Relaxed structures from a DFT study of Si on O's site in HfZrO4 (P21)

They can include metastable forms and reference structures, such as a clean host or a free molecule. Learned potentials proposed many of the starting structures, and made any amorphous part.

A periodic cell (Hf16O63SiZr16, charge +5, atomic moments summing to 0.5 μB), relaxed in r2SCAN:
96
Lattice="-0.0046 0 10.5321 10.0993 0 5.2652 -0.0023 10.1551 5.266" pbc="T T T"
O 2.251 0.861 1.883
Zr 1.225 2.598 2.366
Zr 3.878 0.025 2.773
O 2.878 3.351 3.335
O 5.251 1.241 3.801
O 0.091 6.238 3.777
O 0.233 3.697 3.947
O 2.83 0.924 4.452
O 7.741 0.958 4.641
Hf 3.89 2.585 5.031
Hf 1.236 4.997 5.313
Hf 6.12 0.03 5.47
O 2.254 3.298 5.963
O 7.345 3.454 6.012
O 2.436 8.441 6.157
O 4.796 1.296 6.439
O 9.903 1.255 6.437
O 4.897 6.347 6.44
O 4.903 3.825 6.59
O 2.254 5.75 7.04
O 0.1 8.888 7.039
O 2.171 0.701 7.127
O 7.127 0.751 7.216
Zr 1.225 2.5 7.672
Zr 6.226 2.549 7.677
Zr 1.373 7.46 7.736
Zr 6.204 7.592 7.756
Zr 8.889 5.074 7.884
Zr 3.878 5.015 7.994
Zr 3.834 0.019 8.082
O 2.883 3.222 8.586
O 7.908 3.282 8.557
O 7.819 8.251 8.762
O 2.571 8.668 8.921
O 0.208 1.254 9.15
O 5.242 1.273 9.119
O 5.197 6.34 9.062
O 0.088 6.454 9.072
O 0.252 3.879 9.233
O 5.212 3.794 9.287
O 5.141 8.87 9.345
O 7.775 5.714 9.567
O 2.743 5.997 9.615
O 2.872 0.753 9.85
O 7.947 0.764 9.869
Hf 8.886 2.694 10.274
Hf 3.871 2.527 10.358
Hf 3.866 7.594 10.379
Hf 8.718 7.292 10.476
Hf 6.083 0.021 10.598
Hf 6.171 5.027 10.645
Hf 1.206 5.154 10.643
Hf 1.501 9.965 10.641
O 10.041 1.21 11.162
O 2.256 3.401 11.209
O 7.274 3.361 11.248
O 7.385 8.587 11.305
O 2.22 8.273 11.393
O 4.984 1.282 11.736
O 4.881 6.325 11.664
O 10.048 6.281 11.653
O 9.935 3.731 11.834
O 4.917 3.796 11.918
O 4.848 8.876 11.941
O 7.447 6.052 12.079
O 7.76 0.713 12.322
O 2.182 5.841 12.391
Zr 6.235 7.619 12.934
Zr 6.301 2.559 13.02
Zr 1.142 7.608 13.114
Zr 8.979 5.049 13.184
Zr 3.852 5.085 13.246
Zr 8.831 10.063 13.205
O 8.002 3.265 13.822
O 7.869 8.269 13.876
O 2.78 8.424 13.985
O 5.226 6.341 14.313
O 5.298 3.786 14.518
O 5.217 8.874 14.593
O 7.774 5.697 14.79
O 2.816 5.899 14.997
O 0.08 8.739 14.959
O 9.791 9.217 15.137
Hf 8.983 2.635 15.599
Hf 8.678 7.275 15.579
Hf 3.879 7.58 15.586
Hf 6.172 5.052 15.886
Hf 1.245 10.095 16.09
Si 8.844 10.054 16.397
O 7.587 8.767 16.451
O 9.98 6.445 16.93
O 9.959 3.857 17.088
O 5.033 8.91 17.208
O 7.439 6.176 17.296
O 9.911 9.193 17.549
Zr 8.858 10.01 19.192

A periodic cell (Hf16O63SiZr16, charge -2), relaxed in r2SCAN:
96
Lattice="-0.0046 0 10.5321 10.0993 0 5.2652 -0.0023 10.1551 5.266" pbc="T T T"
O 2.164 0.511 1.884
Zr 1.205 2.409 2.224
Zr 3.888 0.015 2.834
O 3.083 3.126 3.237
O 0.079 1.053 3.741
O 5.276 1.265 3.881
O 0.201 6.462 3.935
Si 0.603 3.584 4.211
O 7.892 0.728 4.539
O 2.835 0.762 4.555
Hf 3.867 2.579 5.083
Hf 1.127 0.044 5.383
Hf 6.203 0.025 5.426
Hf 1.238 5.448 5.553
O 7.24 3.242 5.944
O 2.139 8.216 5.914
O 2.406 3.462 6.126
O 9.893 1.216 6.352
O 4.819 1.281 6.454
O 4.831 6.352 6.459
O 4.931 3.83 6.692
O 2.145 0.75 7.145
O 7.172 0.722 7.163
O 7.189 5.776 7.201
O 2.155 5.87 7.346
Zr 1.191 2.62 7.69
Zr 6.228 2.555 7.716
Zr 6.252 7.565 7.737
Zr 1.155 7.696 7.805
Zr 3.835 0.046 8.037
Zr 3.86 5.058 8.061
Zr 9.043 4.978 8.154
O 7.854 3.237 8.639
O 2.887 8.353 8.632
O 7.907 8.377 8.6
O 2.908 3.242 8.653
O 0.191 1.297 9.081
O 5.216 1.284 9.133
O 5.197 6.352 9.125
O 0.193 6.349 9.171
O 0.228 3.824 9.318
O 5.247 3.829 9.338
O 5.229 8.886 9.345
O 0.169 8.822 9.358
O 7.819 0.62 9.788
O 2.852 0.75 9.83
O 7.866 5.906 9.822
O 2.856 5.827 9.868
Hf 8.883 7.659 10.341
Hf 8.767 2.405 10.382
Hf 3.913 2.567 10.354
Hf 3.85 7.618 10.373
Hf 1.157 5.101 10.699
Hf 6.231 5.109 10.697
O 2.254 3.352 11.209
O 2.181 8.404 11.222
O 7.217 3.335 11.265
O 7.239 8.399 11.255
O 9.877 1.267 11.736
O 4.86 6.369 11.726
O 4.828 1.285 11.756
O 9.794 6.457 11.831
O 4.877 3.84 11.91
O 4.84 8.901 11.934
O 9.929 8.903 11.908
O 9.95 3.888 12.039
O 7.205 0.763 12.404
O 2.187 5.866 12.447
O 7.174 5.781 12.47
Zr 6.203 2.585 13.013
Zr 6.2 7.616 12.998
Zr 1.167 7.659 12.974
Zr 8.906 0.054 13.315
Zr 3.834 5.05 13.325
Zr 8.92 5.11 13.327
Zr 8.847 10.081 13.276
O 7.94 3.238 13.858
O 7.942 8.231 13.869
O 2.86 8.388 13.882
O 5.243 6.359 14.394
O 5.278 3.832 14.613
O 0.15 8.932 14.558
O 5.239 8.905 14.575
O 7.924 5.781 15.134
O 2.914 5.868 15.083
Hf 8.927 2.558 15.583
Hf 3.901 7.631 15.609
Hf 8.907 7.588 15.661
Hf 1.174 10.104 15.904
Hf 6.246 5.081 16.005
Hf 6.166 10.138 15.987
O 7.21 8.339 16.49
O 9.929 6.359 17.034
O 9.858 3.782 17.072
O 4.839 8.882 17.204
O 9.881 8.9 17.186

A periodic cell (Hf16O63SiZr16), relaxed in r2SCAN:
96
Lattice="-0.0046 0 10.5321 10.0993 0 5.2652 -0.0023 10.1551 5.266" pbc="T T T"
O 2.188 0.514 1.858
Zr 1.275 2.39 2.26
Zr 3.891 0.01 2.824
O 0.125 1.042 3.729
O 5.261 1.292 3.868
O 0.168 6.423 3.917
O 2.837 0.763 4.533
O 7.876 0.756 4.507
Si 0.654 3.359 4.49
O 2.904 5.841 4.559
Hf 3.893 2.554 5.032
Hf 1.148 0.015 5.393
Hf 6.216 0.034 5.434
Hf 1.187 5.487 5.546
O 2.018 3.314 5.682
O 2.135 8.198 5.913
O 7.233 3.297 5.981
O 9.932 1.219 6.338
O 4.85 1.306 6.448
O 4.874 6.366 6.485
O 4.797 3.824 6.629
O 2.176 0.782 7.123
O 7.217 0.788 7.135
O 7.224 5.736 7.261
O 2.189 5.853 7.303
Zr 6.221 2.581 7.695
Zr 1.15 2.587 7.78
Zr 6.25 7.596 7.76
Zr 1.163 7.679 7.818
Zr 3.837 0.045 8.026
Zr 3.885 5.121 8.087
Zr 8.969 5.014 8.176
O 2.906 3.268 8.534
O 2.899 8.35 8.633
O 7.904 8.399 8.606
O 7.965 3.183 8.676
O 0.176 1.283 9.078
O 5.236 1.289 9.116
O 0.202 6.328 9.183
O 5.216 6.38 9.161
O 5.272 3.84 9.304
O 5.245 8.907 9.333
O 0.178 3.798 9.431
O 0.183 8.811 9.357
O 7.808 0.497 9.74
O 2.849 0.78 9.801
O 7.862 5.918 9.84
O 2.856 5.834 9.876
Hf 3.917 2.569 10.322
Hf 3.859 7.641 10.382
Hf 8.878 7.678 10.359
Hf 8.589 2.227 10.46
Hf 1.158 5.099 10.73
Hf 6.212 5.142 10.719
O 2.258 3.33 11.17
O 2.186 8.397 11.24
O 7.224 3.399 11.28
O 7.253 8.436 11.271
O 4.841 1.298 11.74
O 9.912 1.274 11.738
O 4.838 6.389 11.753
O 9.792 6.481 11.833
O 4.87 3.855 11.889
O 4.853 8.92 11.926
O 9.952 8.903 11.903
O 10.087 3.991 12.15
O 7.298 0.884 12.281
O 2.155 5.833 12.474
O 7.165 5.802 12.478
Zr 6.205 2.619 13.002
Zr 6.21 7.626 13.013
Zr 1.156 7.651 12.98
Zr 8.879 10.078 13.246
Zr 8.906 0.049 13.31
Zr 3.842 5.072 13.314
Zr 8.902 5.118 13.362
O 3.075 3.133 13.735
O 7.938 3.254 13.878
O 7.962 8.21 13.855
O 2.852 8.387 13.886
O 5.234 6.359 14.407
O 5.281 3.839 14.598
O 0.153 8.916 14.556
O 5.224 8.895 14.574
O 7.901 5.805 15.161
Hf 8.905 2.545 15.638
Hf 3.885 7.61 15.608
Hf 8.905 7.601 15.659
Hf 1.19 10.093 15.897
Hf 6.224 5.098 15.992
Hf 6.126 10.108 15.974
O 7.209 8.34 16.52
O 9.89 6.347 17.053
O 9.91 3.766 17.246
O 4.841 8.888 17.203
O 9.886 8.903 17.185

A periodic cell (Hf16O63SiZr16, charge +2), relaxed in r2SCAN:
96
Lattice="-0.0046 0 10.5321 10.0993 0 5.2652 -0.0023 10.1551 5.266" pbc="T T T"
O 2.14 0.689 1.898
Zr 1.051 2.537 2.339
Zr 3.839 0.013 2.798
O 2.796 3.469 3.264
O 5.179 1.291 3.869
O 0.133 1.359 3.863
O 0.373 6.252 3.881
O 7.841 0.69 4.541
O 2.795 0.847 4.532
O 2.693 5.588 4.476
Hf 3.849 2.574 5.114
Hf 6.167 0.013 5.434
Hf 1.154 0.058 5.416
Hf 1.103 5.075 5.786
O 7.141 3.198 5.936
O 2.157 3.258 6.017
O 2.167 8.298 5.983
O 9.859 1.22 6.439
O 4.794 1.29 6.464
O 4.803 6.33 6.482
O 4.829 3.813 6.679
O 2.113 0.653 7.206
O 7.153 0.672 7.199
O 7.205 5.745 7.213
O 2.168 5.83 7.28
Zr 6.223 2.536 7.734
Zr 6.234 7.606 7.73
Zr 1.167 2.487 7.786
Zr 1.139 7.683 7.803
Zr 3.854 0.007 8.069
Zr 8.884 0.024 8.065
Zr 8.996 4.995 8.059
Zr 3.892 5.068 8.124
O 2.892 3.231 8.606
O 7.985 3.198 8.614
O 7.948 8.275 8.612
O 2.868 8.355 8.648
O 0.135 1.229 9.136
O 5.211 1.269 9.132
O 5.241 6.344 9.151
O 0.17 6.361 9.177
O 0.184 3.802 9.287
O 5.253 3.807 9.329
O 0.18 8.932 9.339
O 5.235 8.89 9.323
O 2.82 0.732 9.82
O 7.88 0.709 9.844
O 2.833 5.807 9.903
O 7.978 5.802 9.853
Hf 3.856 2.516 10.349
Hf 8.877 2.51 10.392
Hf 3.866 7.62 10.365
Hf 8.892 7.618 10.384
Hf 1.127 5.018 10.704
Hf 6.279 5.073 10.666
O 2.149 3.255 11.177
O 7.219 3.252 11.223
O 7.245 8.347 11.238
O 2.196 8.396 11.247
O 4.826 1.259 11.733
O 9.884 1.271 11.745
O 4.903 6.368 11.718
O 9.823 6.376 11.846
O 4.889 3.785 11.901
O 9.866 3.795 11.937
O 4.853 8.888 11.936
O 9.896 8.886 11.941
O 7.172 0.68 12.454
O 7.134 5.741 12.502
O 2.305 5.849 12.566
Zr 6.231 2.494 12.99
Zr 6.253 7.668 13.006
Zr 1.173 7.771 12.97
Zr 4.192 5.106 13.273
Zr 8.858 5.098 13.401
Si 1.56 4.884 13.783
O 7.914 3.232 13.861
O 2.887 8.313 13.924
O 7.956 8.301 13.889
O 5.24 6.391 14.471
O 5.237 3.818 14.581
O 0.177 8.846 14.584
O 5.231 8.898 14.595
O 7.901 5.795 15.144
Hf 8.851 2.496 15.582
Hf 8.928 7.615 15.659
Hf 3.888 7.664 15.673
Hf 6.228 5.061 16.037
Hf 1.158 10.119 15.974
Hf 6.198 10.147 15.964
O 7.222 8.33 16.503
O 9.674 3.71 17.031
O 9.981 6.364 17.044
O 4.827 8.873 17.186
O 9.875 8.912 17.171
Zr 8.869 10.138 18.597

A periodic cell (Hf16O63SiZr16, charge +4), relaxed in r2SCAN:
96
Lattice="-0.0046 0 10.5321 10.0993 0 5.2652 -0.0023 10.1551 5.266" pbc="T T T"
O 2.203 0.605 1.843
Zr 1.33 2.366 2.398
Zr 3.928 0.005 2.778
O 2.733 3.395 3.434
O 5.254 1.302 3.826
O 0.092 1.402 3.823
O 0.187 6.271 3.812
O 2.822 0.828 4.446
Hf 3.86 2.546 5.114
Hf 1.251 0.004 5.419
Hf 1.369 5.077 5.416
O 2.125 3.291 5.943
O 2.204 8.284 5.945
O 7.32 3.376 6.029
O 9.972 1.16 6.368
O 4.888 1.275 6.415
O 4.826 6.361 6.491
O 4.836 3.806 6.673
O 7.3 0.776 7.048
O 2.236 0.795 7.129
O 2.095 5.788 7.157
O 7.166 5.776 7.269
Zr 6.249 2.543 7.698
Zr 6.231 7.618 7.722
Zr 1.169 2.551 7.766
Zr 1.253 7.644 7.781
Zr 3.884 0.001 8.002
Zr 8.88 4.994 7.995
Zr 3.857 5.097 8.085
O 7.957 3.123 8.632
O 2.855 3.294 8.617
O 7.932 8.342 8.598
O 2.908 8.355 8.61
O 0.171 1.245 9.057
O 5.261 1.266 9.101
O 0.2 6.382 9.147
O 5.23 6.372 9.168
O 5.234 3.824 9.335
O 5.25 8.91 9.288
O 0.239 8.961 9.281
O 0.116 3.793 9.509
O 7.83 0.478 9.639
O 2.875 0.748 9.784
O 2.839 5.852 9.812
O 7.874 5.775 9.904
Hf 3.891 2.507 10.317
Hf 8.939 7.689 10.297
Hf 8.68 2.075 10.383
Hf 3.88 7.655 10.369
Hf 6.031 5.15 10.714
Hf 6.234 10.149 10.674
Si 8.878 4.697 10.846
Hf 1.218 5.055 10.757
O 7.521 3.635 11.18
O 2.234 8.415 11.235
O 7.294 8.384 11.22
O 2.288 3.27 11.251
O 9.666 6.109 11.581
O 10.001 1.243 11.693
O 4.885 1.275 11.744
O 4.796 6.383 11.772
O 4.949 3.807 11.937
O 9.949 8.75 11.871
O 4.912 8.894 11.898
O 7.44 1.075 12.095
O 9.818 3.846 12.151
O 2.192 5.82 12.441
O 7.192 5.757 12.474
Zr 1.187 7.589 12.982
Zr 6.275 7.616 13.005
Zr 6.235 2.576 13.056
Zr 8.945 10.086 13.186
Zr 8.939 0.009 13.255
Zr 3.879 5.106 13.332
Zr 8.839 5.125 13.634
O 8.019 8.231 13.824
O 2.876 8.369 13.872
O 7.857 3.304 13.989
O 5.255 6.348 14.407
O 0.192 8.878 14.525
O 5.27 8.88 14.547
O 5.178 3.813 14.622
O 7.849 0.755 14.93
O 2.9 5.882 15.059
O 7.844 5.91 15.221
Hf 3.904 7.641 15.589
Hf 8.962 7.686 15.648
Hf 8.885 2.45 15.67
Hf 1.238 10.074 15.871
Hf 6.144 10.106 15.936
Hf 6.163 5.085 16.002
O 7.277 8.437 16.552
O 9.893 6.31 16.973
O 4.87 8.893 17.159
O 9.942 8.877 17.164
O 10.05 3.732 17.427

A periodic cell (Hf16O63SiZr16, charge -1, atomic moments summing to 0.7 μB), relaxed in r2SCAN:
96
Lattice="-0.0046 0 10.5321 10.0993 0 5.2652 -0.0023 10.1551 5.266" pbc="T T T"
O 2.17 0.511 1.875
Zr 1.24 2.407 2.243
Zr 3.891 0.009 2.822
O 0.102 1.059 3.742
O 5.267 1.281 3.874
O 0.2 6.461 3.94
Si 0.7 3.471 4.395
O 2.842 0.75 4.541
O 7.889 0.739 4.533
Hf 3.891 2.563 5.041
Hf 1.139 0.032 5.386
Hf 6.212 0.029 5.431
Hf 1.222 5.522 5.542
O 2.115 3.336 5.79
O 2.138 8.2 5.914
O 7.222 3.259 5.957
O 9.909 1.221 6.347
O 4.831 1.29 6.447
O 4.853 6.362 6.482
O 4.819 3.824 6.641
O 2.152 0.758 7.138
O 7.187 0.75 7.159
O 7.206 5.729 7.24
O 2.167 5.836 7.33
Zr 1.154 2.606 7.728
Zr 6.212 2.575 7.699
Zr 6.27 7.567 7.744
Zr 1.16 7.687 7.815
Zr 3.834 0.046 8.029
Zr 3.884 5.111 8.085
Zr 9.061 4.956 8.21
O 2.907 3.258 8.551
O 2.901 8.341 8.626
O 7.912 8.384 8.606
O 7.894 3.192 8.656
O 0.179 1.301 9.075
O 5.224 1.291 9.121
O 0.201 6.342 9.179
O 5.221 6.373 9.159
O 5.255 3.842 9.311
O 5.242 8.899 9.336
O 0.204 3.818 9.362
O 0.181 8.82 9.355
O 7.826 0.569 9.782
O 2.846 0.767 9.813
O 7.882 5.899 9.845
O 2.864 5.832 9.875
Hf 3.908 2.57 10.325
Hf 8.689 2.335 10.416
Hf 3.863 7.637 10.379
Hf 8.88 7.672 10.352
Hf 1.158 5.103 10.712
Hf 6.224 5.13 10.709
O 2.249 3.335 11.171
O 2.185 8.398 11.229
O 7.207 3.356 11.266
O 7.243 8.412 11.263
O 4.827 1.297 11.741
O 9.89 1.268 11.731
O 4.848 6.383 11.747
O 9.786 6.474 11.845
O 4.868 3.852 11.889
O 4.847 8.911 11.931
O 9.94 8.907 11.909
O 9.97 3.913 12.076
O 7.233 0.808 12.366
O 2.171 5.84 12.467
O 7.165 5.786 12.479
Zr 6.199 2.604 13.005
Zr 6.21 7.625 13.009
Zr 1.163 7.661 12.972
Zr 8.903 0.052 13.314
Zr 3.852 5.07 13.317
Zr 8.912 5.114 13.344
Zr 8.862 10.087 13.266
O 3.081 3.128 13.741
O 7.935 3.242 13.869
O 7.954 8.228 13.867
O 2.863 8.383 13.884
O 5.247 6.368 14.409
O 5.286 3.841 14.596
O 0.153 8.934 14.557
O 5.237 8.907 14.574
O 7.917 5.791 15.15
O 2.924 5.857 15.091
Hf 8.917 2.559 15.61
Hf 3.904 7.629 15.611
Hf 8.912 7.591 15.665
Hf 1.179 10.103 15.904
Hf 6.242 5.091 16.009
Hf 6.15 10.131 15.984
O 7.213 8.334 16.504
O 9.921 6.357 17.047
O 9.889 3.779 17.145
O 4.847 8.886 17.2
O 9.884 8.905 17.184

A periodic cell (Hf16O63SiZr16, charge +1, atomic moments summing to 0.8 μB), relaxed in r2SCAN:
96
Lattice="-0.0046 0 10.5321 10.0993 0 5.2652 -0.0023 10.1551 5.266" pbc="T T T"
O 2.141 0.692 1.901
Zr 1.04 2.546 2.352
Zr 3.839 0.006 2.789
O 2.818 3.485 3.297
O 0.134 1.346 3.866
O 5.178 1.295 3.86
O 0.351 6.266 3.879
O 7.84 0.692 4.539
O 2.8 0.835 4.535
O 2.846 5.727 4.508
Hf 3.852 2.576 5.105
Hf 6.166 0.014 5.432
Hf 1.151 0.053 5.415
Hf 1.085 5.012 5.719
O 7.134 3.192 5.935
O 2.156 3.233 6.013
O 2.179 8.329 5.979
O 9.854 1.223 6.445
O 4.792 1.289 6.46
O 4.832 6.338 6.486
O 4.817 3.817 6.669
O 2.112 0.647 7.207
O 7.148 0.665 7.199
O 7.204 5.742 7.214
O 2.178 5.848 7.249
Zr 6.205 2.536 7.731
Zr 6.232 7.599 7.729
Zr 1.165 2.479 7.788
Zr 1.144 7.66 7.778
Zr 3.851 0.005 8.071
Zr 8.882 0.021 8.072
Zr 8.988 4.969 8.08
Zr 3.868 5.082 8.104
O 2.883 3.244 8.608
O 7.954 3.176 8.599
O 2.864 8.349 8.645
O 7.946 8.291 8.605
O 0.129 1.231 9.139
O 5.202 1.27 9.134
O 5.219 6.349 9.148
O 0.18 6.355 9.171
O 0.185 3.8 9.301
O 5.247 3.812 9.323
O 0.181 8.924 9.338
O 5.23 8.892 9.327
O 7.872 0.696 9.837
O 2.81 0.751 9.815
O 7.937 5.832 9.838
O 2.829 5.803 9.915
Hf 3.856 2.53 10.351
Hf 8.878 2.531 10.389
Hf 3.859 7.622 10.364
Hf 8.899 7.612 10.378
Hf 1.128 5.013 10.725
Hf 6.265 5.082 10.668
O 2.147 3.249 11.192
O 7.21 3.268 11.217
O 2.189 8.381 11.246
O 7.248 8.354 11.231
O 4.823 1.262 11.727
O 9.885 1.257 11.74
O 4.898 6.379 11.726
O 9.81 6.365 11.826
O 4.873 3.797 11.904
O 4.852 8.893 11.932
O 9.899 8.885 11.937
O 9.856 3.752 11.972
O 7.175 0.693 12.446
O 7.141 5.741 12.495
O 2.288 5.828 12.605
Zr 6.226 2.509 12.981
Zr 6.262 7.674 12.998
Zr 1.166 7.756 12.978
Zr 4.194 5.133 13.303
Zr 8.877 5.096 13.386
O 7.909 3.229 13.862
Si 1.564 4.865 13.862
O 2.885 8.324 13.908
O 7.964 8.291 13.887
O 5.318 6.396 14.467
O 5.253 3.821 14.579
O 0.181 8.852 14.583
O 5.222 8.893 14.592
O 7.927 5.777 15.149
Hf 8.846 2.5 15.582
Hf 3.859 7.614 15.651
Hf 8.937 7.606 15.657
Hf 6.24 5.069 16.035
Hf 1.156 10.127 15.979
Hf 6.191 10.134 15.963
O 7.23 8.327 16.499
O 9.665 3.708 17.035
O 9.98 6.355 17.047
O 4.841 8.872 17.199
O 9.876 8.901 17.173
Zr 8.867 10.141 18.589

A periodic cell (Hf16O63SiZr16, charge +3, atomic moments summing to 0.7 μB), relaxed in r2SCAN:
96
Lattice="-0.0046 0 10.5321 10.0993 0 5.2652 -0.0023 10.1551 5.266" pbc="T T T"
O 2.12 0.517 1.904
Zr 1.162 2.396 1.98
Zr 3.872 0.003 2.817
O 2.753 3.113 3.402
O 5.266 1.295 3.861
O 0.136 6.321 3.92
O 0.47 1.74 4.168
Si 1.298 3.205 4.347
O 2.953 0.659 4.621
O 2.837 5.787 4.582
Hf 4.029 2.482 5.135
Hf 6.21 0.029 5.419
Hf 1.231 0.01 5.483
Hf 1.1 5.395 5.58
O 2.159 3.132 5.836
O 2.145 8.207 5.919
O 7.214 3.293 5.975
O 9.809 1.182 6.387
O 4.881 1.283 6.509
O 4.856 6.352 6.478
O 4.844 3.811 6.657
O 7.181 0.834 7.132
O 2.169 0.704 7.22
O 7.196 5.748 7.218
O 2.124 5.808 7.271
Zr 6.213 7.617 7.748
Zr 1.146 2.575 7.774
Zr 6.281 2.611 7.751
Zr 1.179 7.721 7.805
Zr 3.869 0.011 8.068
Zr 3.862 5.102 8.082
Zr 8.885 5.067 8.063
O 2.915 3.229 8.536
O 2.914 8.331 8.611
O 7.881 8.399 8.641
O 8.097 3.239 8.731
O 0.184 1.284 9.131
O 5.28 1.282 9.141
O 0.186 6.441 9.186
O 5.206 6.37 9.151
O 5.268 3.835 9.309
O 0.176 3.854 9.291
O 5.266 8.896 9.324
O 0.142 9.076 9.273
O 7.926 0.598 9.691
O 2.885 0.727 9.845
O 2.846 5.832 9.843
O 7.835 5.908 9.819
Hf 3.933 2.537 10.306
Hf 8.878 7.652 10.331
Hf 3.858 7.636 10.36
Hf 8.623 2.247 10.574
Hf 1.133 5.146 10.671
Hf 6.181 5.136 10.704
O 2.242 3.338 11.111
O 7.149 3.375 11.237
O 2.161 8.328 11.226
O 7.398 8.585 11.408
O 4.862 1.278 11.753
O 9.943 1.258 11.808
O 4.798 6.371 11.762
O 9.767 6.46 11.843
O 4.78 3.822 11.935
O 9.946 3.88 11.897
O 4.876 8.896 11.904
O 9.977 8.873 11.867
O 7.391 0.972 12.189
O 7.143 5.807 12.45
O 2.103 5.763 12.467
Zr 6.18 2.618 12.981
Zr 1.169 7.613 12.993
Zr 6.148 7.589 13.016
Zr 8.682 9.9 13.088
Zr 8.921 0.029 13.322
Zr 3.81 5.112 13.325
Zr 8.882 5.154 13.348
O 7.902 3.309 13.855
O 7.91 8.187 13.896
O 2.89 8.318 13.866
O 5.192 6.341 14.402
O 0.166 8.871 14.542
O 5.187 3.825 14.574
O 5.247 8.879 14.581
O 7.842 0.787 14.993
O 7.896 5.823 15.134
Hf 8.855 2.57 15.563
Hf 3.867 7.596 15.626
Hf 8.935 7.674 15.665
Hf 1.188 10.067 15.893
Hf 6.209 5.092 15.961
Hf 6.176 10.122 15.961
O 7.25 8.398 16.546
O 9.865 6.37 17.035
O 9.845 3.809 17.096
O 4.859 8.896 17.189
O 9.914 8.897 17.187

A periodic cell (Hf16O63SiZr16, charge +6), relaxed in r2SCAN:
96
Lattice="-0.0046 0 10.5321 10.0993 0 5.2652 -0.0023 10.1551 5.266" pbc="T T T"
O 2.315 0.749 1.701
Zr 1.209 2.43 1.963
O 0.109 1.632 3.593
O 2.129 3.415 3.604
O 5.008 1.285 3.836
O 0.153 6.197 3.921
O 2.444 1.209 4.589
Si 1.177 2.452 4.79
Hf 3.987 2.533 5.226
Hf 1.269 5.23 5.452
O 7.229 3.295 5.949
O 0.275 1.554 6.044
O 2.121 3.278 6.059
O 9.975 1.128 6.187
O 2.365 8.379 6.252
O 4.902 1.248 6.45
O 4.888 6.337 6.485
O 4.853 3.802 6.685
O 2.332 0.612 7.108
O 7.301 0.791 7.068
O 7.207 5.772 7.183
O 2.237 5.874 7.151
Zr 6.271 2.54 7.713
Zr 6.231 7.558 7.801
Zr 1.229 7.599 7.886
Zr 1.451 2.215 8.009
Zr 3.876 10.118 7.996
Zr 8.831 5.029 8.085
Zr 3.884 5.104 8.101
O 2.971 3.36 8.634
O 7.928 3.232 8.672
O 7.841 8.306 8.773
O 2.637 8.752 9.037
O 5.208 1.253 9.129
O 0.188 3.782 9.199
O 0.132 6.408 9.235
O 5.197 6.357 9.187
O 5.196 8.88 9.34
O 5.301 3.822 9.363
O 0.103 9.001 9.395
O 7.833 0.623 9.637
O 2.582 1.08 9.623
O 2.736 6.024 9.727
O 7.821 5.838 9.793
O 10.059 3.733 10.187
Hf 3.968 2.581 10.348
Hf 8.554 2.287 10.448
Hf 3.925 7.587 10.422
Hf 8.865 7.486 10.492
Hf 6.211 5.105 10.746
Hf 1.122 5.162 10.696
Hf 1.424 9.794 10.726
Hf 6.237 10.111 10.712
O 2.328 3.484 11.182
O 7.305 8.444 11.324
O 7.249 3.445 11.355
O 2.338 8.224 11.532
O 4.966 1.246 11.707
O 9.903 6.164 11.842
O 4.806 6.317 11.787
O 4.833 3.765 12.007
O 10.014 8.752 12.017
O 4.897 8.868 11.999
O 7.549 1.053 12.133
O 2.115 5.796 12.444
O 7.241 5.907 12.416
Zr 6.211 2.542 13.039
Zr 1.152 7.547 13.148
Zr 6.264 7.619 13.069
Zr 8.944 10.138 13.207
Zr 3.817 5.121 13.287
Zr 3.929 10.1 13.377
Zr 8.811 5.197 13.493
O 7.824 3.438 13.924
O 7.929 8.346 13.93
O 10.062 1.159 14.151
O 2.66 8.643 14.246
O 5.19 6.328 14.395
O 5.05 3.81 14.603
O 0.062 8.74 14.691
O 5.234 8.851 14.66
O 7.641 0.872 14.861
O 2.793 6.016 14.99
O 7.82 5.958 15.12
Hf 8.854 2.495 15.502
Hf 3.916 7.6 15.689
Hf 8.909 7.706 15.699
Hf 1.301 9.888 15.843
Hf 6.194 5.052 15.958
Hf 6.23 10.117 15.961
O 7.386 8.555 16.738
O 9.869 3.786 17.101
O 9.855 6.402 17.075
O 4.925 8.876 17.261
O 10.043 8.97 17.269
Zr 8.738 9.967 18.588
